Relaxed surfaces of AlZnAsSe (R3m)

Miller indices refer to the conventional cell with roughly a = 4.0 Å, c = 19.5 Å. A slab's termination, or an adsorbate's site, needn't be the most stable one. Unless it was free, the lattice is the bulk crystal's, which may come from another functional.

A (11-20) slab (5 Al, 5 As, 5 Se and 5 Zn atoms), relaxed in r2SCAN:
20
Lattice="6.9412 0 0 -2.3171 6.5484 0 0 0 21.9608" pbc="T T F"
As 4.759 4.053 6.729
Se 2.253 0.826 6.857
Zn 2.655 3.173 7.426
Al -2.099 6.316 7.46
Zn 3.417 0.078 8.91
Al 5.687 3.372 8.883
As 5.697 0.913 8.98
Se 1.067 4.15 8.988
Al 6.828 0.053 10.98
Se 2.207 0.86 10.98
Zn 2.323 3.362 10.98
As 4.626 4.147 10.98
As 5.697 0.913 12.981
Se 1.067 4.15 12.973
Zn 3.417 0.078 13.05
Al 5.687 3.372 13.078
Zn 2.655 3.173 14.535
Al -2.099 6.316 14.501
Se 2.253 0.826 15.104
As 4.759 4.053 15.232

A (11-20) slab with CO added as an adsorbate (5 Al, 5 As, 1 C, 1 O, 5 Se and 5 Zn atoms), relaxed in r2SCAN with the first 12 atoms held:
22
Lattice="6.9412 0 0 -2.3171 6.5484 0 0 0 21.9608" pbc="T T F"
As 4.759 4.053 5.479
Se 2.253 0.826 5.607
Zn 2.655 3.173 6.176
Al -2.099 6.316 6.21
Al 5.687 3.372 7.633
Zn 3.417 0.078 7.66
As 5.697 0.913 7.73
Se 1.067 4.15 7.738
Al 6.828 0.053 9.73
Se 2.207 0.86 9.73
Zn 2.323 3.362 9.73
As 4.626 4.147 9.73
As 5.702 0.906 11.72
Se 1.063 4.148 11.728
Zn 3.417 0.081 11.792
Al 5.679 3.364 11.82
Zn 2.651 3.167 13.288
Al -2.191 6.398 13.41
Se 2.273 0.824 13.857
As 4.755 4.045 13.975
C 6.112 0.474 15.171
O 5.611 0.653 16.163

A (11-20) slab with CO added as an adsorbate (5 Al, 5 As, 1 C, 1 O, 5 Se and 5 Zn atoms), relaxed in r2SCAN with the first 12 atoms held:
22
Lattice="6.9412 0 0 -2.3171 6.5484 0 0 0 21.9608" pbc="T T F"
As 4.759 4.053 5.479
Se 2.253 0.826 5.607
Zn 2.655 3.173 6.176
Al -2.099 6.316 6.21
Al 5.687 3.372 7.633
Zn 3.417 0.078 7.66
As 5.697 0.913 7.73
Se 1.067 4.15 7.738
Al 6.828 0.053 9.73
Se 2.207 0.86 9.73
Zn 2.323 3.362 9.73
As 4.626 4.147 9.73
As 5.704 0.907 11.742
Se 1.069 4.142 11.708
Zn 3.422 0.076 11.785
Al 5.681 3.367 11.823
Al -2.084 6.314 13.261
Zn 2.503 3.278 13.495
Se 2.273 0.822 13.847
As 4.751 4.05 13.978
C 1.436 3.9 15.293
O 1.207 4.173 16.361
